Relaxed crystal structures

NiFe2GaTe2 (P63/mmc), relaxed in r2SCAN:
{"group": "P6_3/mmc", "cell": {"a": 4.102, "c": 16.741}, "sites": [["Fe", "4e", 0, 0, 0.6759], ["Ni", "2c", "1/3", "2/3", 0.25], ["Ga", "2d", "1/3", "2/3", 0.75], ["Te", "4f", "1/3", "2/3", 0.0987]]}

Ca3Fe5GaAs6 (P1), relaxed in r2SCAN:
{"group": "P1", "cell": {"a": 5.451, "b": 6.964, "c": 8.627, "alpha": 82.11, "beta": 71.76, "gamma": 67.37}, "sites": [["Ca", "1a", 0, 0, 0], ["Ca", "1a", 0.3296, 0.0054, 0.3345], ["Ca", "1a", 0.6676, 0.9949, 0.6672], ["Fe", "1a", 0.2282, 0.5039, 0.4816], ["Fe", "1a", 0.3984, 0.5087, 0.1701], ["Fe", "1a", 0.5871, 0.498, 0.8327], ["Fe", "1a", 0.7614, 0.5033, 0.4956], ["Fe", "1a", 0.9329, 0.5078, 0.1839], ["Ga", "1a", 0.0878, 0.4847, 0.8341], ["As", "1a", 0.0402, 0.2443, 0.6648], ["As", "1a", 0.303, 0.7255, 0.6579], ["As", "1a", 0.3738, 0.2498, 0.0072], ["As", "1a", 0.6413, 0.7315, 0.003], ["As", "1a", 0.6882, 0.2822, 0.3349], ["As", "1a", 0.9434, 0.7819, 0.3323]]}

Fe7GaTe8 (C2), relaxed in r2SCAN:
{"group": "C2", "cell": {"a": 11.384, "b": 11.365, "c": 6.67, "beta": 91.92}, "sites": [["Fe", "2a", 0, 0, 0], ["Fe", "2a", 0, 0.2243, 0], ["Fe", "2a", 0, 0.458, 0], ["Fe", "4c", 0.2278, 0.2145, 0.0104], ["Fe", "4c", 0.2364, 0.9872, 0.0239], ["Ga", "2a", 0, 0.7285, 0], ["Te", "4c", 0.1205, 0.1043, 0.2954], ["Te", "4c", 0.1256, 0.8524, 0.7564], ["Te", "4c", 0.1293, 0.3535, 0.739], ["Te", "4c", 0.133, 0.5936, 0.241]]}

Fe6GaTe6 (Fmmm), relaxed in r2SCAN:
{"group": "Fmmm", "cell": {"a": 5.485, "b": 17.158, "c": 15.378}, "sites": [["Ga", "4a", 0, 0, 0], ["Fe", "8f", 0.25, 0.25, 0.25], ["Fe", "16k", 0.25, 0.0729, 0.25], ["Te", "8i", 0, 0, 0.375], ["Te", "16m", 0, 0.3354, 0.3581]]}

Fe3GaGeTe3 (P-3m1), relaxed in r2SCAN:
{"group": "P-3m1", "cell": {"a": 4.065, "c": 25.842}, "sites": [["Ga", "2c", 0, 0, 0.0469], ["Te", "2d", "1/3", "2/3", 0.0957], ["Te", "2d", "1/3", "2/3", 0.7658], ["Fe", "2c", 0, 0, 0.2882], ["Fe", "2d", "1/3", "2/3", 0.665], ["Ge", "2d", "1/3", "2/3", 0.3353], ["Fe", "2c", 0, 0, 0.382], ["Te", "2d", "1/3", "2/3", 0.5638]]}

Fe3GaAsTe3 (P-3m1), relaxed in r2SCAN:
{"group": "P-3m1", "cell": {"a": 4.074, "c": 25.827}, "sites": [["Ga", "2c", 0, 0, 0.047], ["Te", "2d", "1/3", "2/3", 0.0957], ["Te", "2d", "1/3", "2/3", 0.7659], ["Fe", "2c", 0, 0, 0.2876], ["Fe", "2d", "1/3", "2/3", 0.6644], ["As", "2d", "1/3", "2/3", 0.336], ["Fe", "2c", 0, 0, 0.384], ["Te", "2d", "1/3", "2/3", 0.5622]]}

Fe9Ga2Ge3Te8 (P-6m2), relaxed in r2SCAN:
{"group": "P-6m2", "cell": {"a": 4.059, "c": 34.406}, "sites": [["Ga", "2g", 0, 0, 0.0354], ["Te", "2h", "1/3", "2/3", 0.0722], ["Te", "2i", "2/3", "1/3", 0.1761], ["Fe", "2g", 0, 0, 0.2167], ["Fe", "2i", "2/3", "1/3", 0.2519], ["Ge", "2h", "1/3", "2/3", 0.2521], ["Fe", "2g", 0, 0, 0.2872], ["Te", "2i", "2/3", "1/3", 0.3278], ["Te", "2h", "1/3", "2/3", 0.424], ["Fe", "2g", 0, 0, 0.4647], ["Fe", "1d", "1/3", "2/3", 0.5], ["Ge", "1f", "2/3", "1/3", 0.5]]}

Fe4GaGeTe3 (P-3m1), relaxed in r2SCAN:
{"group": "P-3m1", "cell": {"a": 4.057, "c": 28.755}, "sites": [["Ga", "2c", 0, 0, 0.0422], ["Te", "2d", "1/3", "2/3", 0.0862], ["Te", "2d", "1/3", "2/3", 0.7859], ["Fe", "2d", "1/3", "2/3", 0.2667], ["Fe", "2d", "1/3", "2/3", 0.6991], ["Ge", "2c", 0, 0, 0.3261], ["Fe", "2d", "1/3", "2/3", 0.3512], ["Fe", "2d", "1/3", "2/3", 0.6146], ["Te", "2d", "1/3", "2/3", 0.4381]]}

Fe9Ga2Ge3Te8 (P3m1), relaxed in r2SCAN:
{"group": "P3m1", "cell": {"a": 4.069, "c": 34.131}, "sites": [["Fe", "1a", 0, 0, 0], ["Te", "1b", "1/3", "2/3", 0.0427], ["Ga", "1b", "1/3", "2/3", 0.118], ["Te", "1c", "2/3", "1/3", 0.1545], ["Te", "1b", "1/3", "2/3", 0.2593], ["Fe", "1a", 0, 0, 0.3002], ["Fe", "1b", "1/3", "2/3", 0.3355], ["Ge", "1c", "2/3", "1/3", 0.3359], ["Fe", "1a", 0, 0, 0.3712], ["Te", "1b", "1/3", "2/3", 0.412], ["Te", "1c", "2/3", "1/3", 0.5097], ["Fe", "1b", "1/3", "2/3", 0.5521], ["Fe", "1c", "2/3", "1/3", 0.5844], ["Ge", "1a", 0, 0, 0.5902], ["Fe", "1b", "1/3", "2/3", 0.6253], ["Fe", "1a", 0, 0, 0.6662], ["Ge", "1c", "2/3", "1/3", 0.6601], ["Fe", "1b", "1/3", "2/3", 0.6985], ["Te", "1a", 0, 0, 0.7408], ["Te", "1b", "1/3", "2/3", 0.8455], ["Ga", "1c", "2/3", "1/3", 0.882], ["Te", "1c", "2/3", "1/3", 0.9573]]}
